Relaxed structures from a DFT study of these cases:
- (1-ethyl-1,4-cyclohexadiene)(ethylbenzene)ruthenium adsorbed on a full inhibitor layer of pyridine (bound by pyridine → pyridine*; 2.5 per nm²) on bare Ru(0001)
- the reaction [C5H5N]* + Ru(PhEt)(Et-chd) → [C5H5N]Ru(PhEt)* + Et-chd (Ru(PhEt)(Et-chd) = (1-ethyl-1,4-cyclohexadiene)(ethylbenzene)ruthenium) at a full inhibitor layer of pyridine (bound by pyridine → pyridine*; 2.5 per nm²) on bare Ru(0001)
- the reaction Ru(PhEt)(Et-chd) → Ru(PhEt)* + Et-chd* (Ru(PhEt)(Et-chd) = (1-ethyl-1,4-cyclohexadiene)(ethylbenzene)ruthenium) at a full inhibitor layer of pyridine (bound by pyridine → pyridine*; 2.5 per nm²) on bare Ru(0001)
- (1-ethyl-1,4-cyclohexadiene)(ethylbenzene)ruthenium adsorbed on a full inhibitor layer of pyridine (bound by pyridine → pyridine*; 2.5 per nm²), less one molecule per cell, on bare Ru(0001)
- the reaction Ru(PhEt)(Et-chd) → Ru(PhEt)* + Et-chd* (Ru(PhEt)(Et-chd) = (1-ethyl-1,4-cyclohexadiene)(ethylbenzene)ruthenium) at a full inhibitor layer of pyridine (bound by pyridine → pyridine*; 2.5 per nm²), less one molecule per cell, on bare Ru(0001)
- the reaction [C5H5N]* + Ru(PhEt)(Et-chd) → [C5H5N]Ru(PhEt)* + Et-chd (Ru(PhEt)(Et-chd) = (1-ethyl-1,4-cyclohexadiene)(ethylbenzene)ruthenium) at a full inhibitor layer of pyridine (bound by pyridine → pyridine*; 2.5 per nm²), less one molecule per cell, on bare Ru(0001)

They can include metastable forms and reference structures, such as a clean host or a free molecule. Learned potentials proposed many of the starting structures, and made any amorphous part.

A slab (C23H25N3Ru101), relaxed in r2SCAN+rVV10 with the first 50 atoms held:
152
Lattice="13.485 0 0 -6.7425 11.6784 0 0 0 27.5" pbc="T T F"
Ru 0 1.557 6
Ru 2.697 1.557 6
Ru 5.394 1.557 6
Ru 8.091 1.557 6
Ru 10.788 1.557 6
Ru -1.349 3.893 6
Ru 1.348 3.893 6
Ru 4.045 3.893 6
Ru 6.742 3.893 6
Ru 9.439 3.893 6
Ru -2.697 6.229 6
Ru 0 6.229 6
Ru 2.697 6.229 6
Ru 5.394 6.229 6
Ru 8.091 6.229 6
Ru -4.046 8.564 6
Ru -1.349 8.564 6
Ru 1.348 8.564 6
Ru 4.045 8.564 6
Ru 6.742 8.564 6
Ru -5.394 10.9 6
Ru -2.697 10.9 6
Ru 0 10.9 6
Ru 2.697 10.9 6
Ru 5.394 10.9 6
Ru 1.348 0.779 8.126
Ru 4.045 0.779 8.126
Ru 6.742 0.779 8.126
Ru 9.439 0.779 8.126
Ru 12.136 0.779 8.126
Ru 0 3.114 8.126
Ru 2.697 3.114 8.126
Ru 5.394 3.114 8.126
Ru 8.091 3.114 8.126
Ru 10.788 3.114 8.126
Ru -1.349 5.45 8.126
Ru 1.348 5.45 8.126
Ru 4.045 5.45 8.126
Ru 6.742 5.45 8.126
Ru 9.439 5.45 8.126
Ru -2.697 7.786 8.126
Ru 0 7.786 8.126
Ru 2.697 7.786 8.126
Ru 5.394 7.786 8.126
Ru 8.091 7.786 8.126
Ru -4.046 10.121 8.126
Ru -1.349 10.121 8.126
Ru 1.348 10.121 8.126
Ru 4.045 10.121 8.126
Ru 6.742 10.121 8.126
Ru -0.005 1.55 10.238
Ru 2.696 1.549 10.228
Ru -1.356 3.885 10.24
Ru 1.355 3.897 10.234
Ru 4.052 3.885 10.232
Ru -2.719 6.225 10.238
Ru 0.006 6.228 10.237
Ru 2.69 6.221 10.242
Ru 5.391 6.219 10.244
Ru -4.046 8.569 10.232
Ru -1.347 8.567 10.242
Ru 4.051 8.569 10.219
Ru 6.738 8.558 10.248
Ru -5.387 10.888 10.247
Ru 5.399 1.553 10.261
Ru 8.092 1.556 10.261
Ru 10.785 1.562 10.252
Ru 6.743 3.894 10.26
Ru 9.445 3.891 10.256
Ru 8.074 6.218 10.275
Ru 1.351 8.567 10.254
Ru -2.692 10.895 10.254
Ru 0.005 10.902 10.269
Ru 2.692 10.892 10.252
Ru 5.394 10.893 10.269
Ru 1.363 0.786 12.263
Ru 4.047 0.831 12.291
Ru 6.724 0.805 12.305
Ru 9.427 0.805 12.292
Ru 12.172 0.763 12.277
Ru 0.018 3.054 12.331
Ru 2.738 3.091 12.272
Ru 5.422 3.088 12.297
Ru 8.095 3.107 12.307
Ru 1.331 5.406 12.349
Ru 4.011 5.438 12.309
Ru 9.396 5.428 12.287
Ru -1.39 5.464 12.315
Ru 5.409 7.722 12.303
Ru -2.689 7.791 12.298
Ru 0.003 7.793 12.274
Ru -1.337 10.147 12.3
Ru 6.757 10.155 12.294
Ru 10.805 3.102 12.386
Ru 6.672 5.449 12.354
Ru 2.694 7.733 12.353
Ru 8.087 7.78 12.358
Ru 1.306 10.142 12.448
Ru -4.047 10.192 12.411
Ru 4.097 10.162 12.392
N 3.553 8.003 14.305
C -2.818 9.369 14.349
C -1.891 3.497 14.444
C 0.616 3.639 14.419
N 0.657 5.033 14.369
C -0.595 5.65 14.397
C -4.211 7.475 14.377
N -2.916 7.987 14.376
C 2.162 7.965 14.418
C 4.199 9.281 14.364
C -5.234 9.705 14.449
C -0.575 2.866 14.481
C -1.828 4.953 14.465
C 8.1 8.267 14.488
C 1.368 9.189 14.497
C 2.005 10.464 14.523
C 3.459 10.495 14.487
Ru 4.787 6.252 14.617
H 9.204 6.425 14.644
H -1.812 9.759 14.553
C -3.92 10.257 14.557
H 1.558 3.172 14.701
H -0.592 6.699 14.69
H 7.407 10.328 14.747
H -0.494 1.846 14.849
H 1.758 7.042 14.819
H 5.191 9.219 14.797
H -2.668 5.507 14.854
H 7.189 7.828 14.885
H 0.382 9.086 14.939
H -3.747 11.253 14.945
H 3.963 11.344 14.937
H 10.811 3.029 15.039
H 3.914 3.44 14.989
H 1.487 11.304 14.971
H 8.589 4.366 15.11
H 6.357 3.697 15.178
C 4.314 4.301 15.515
C 5.717 4.448 15.626
H 2.382 5.197 15.949
C 3.455 5.276 16.071
C 8.585 4.4 16.207
C 6.29 5.534 16.345
H 9.616 4.502 16.549
H 8.185 6.512 16.496
H 8.213 3.435 16.558
C 7.742 5.545 16.744
C 4.037 6.412 16.688
C 5.436 6.535 16.848
H 3.392 7.218 17.019
H 5.855 7.383 17.379
H 7.749 5.503 17.84
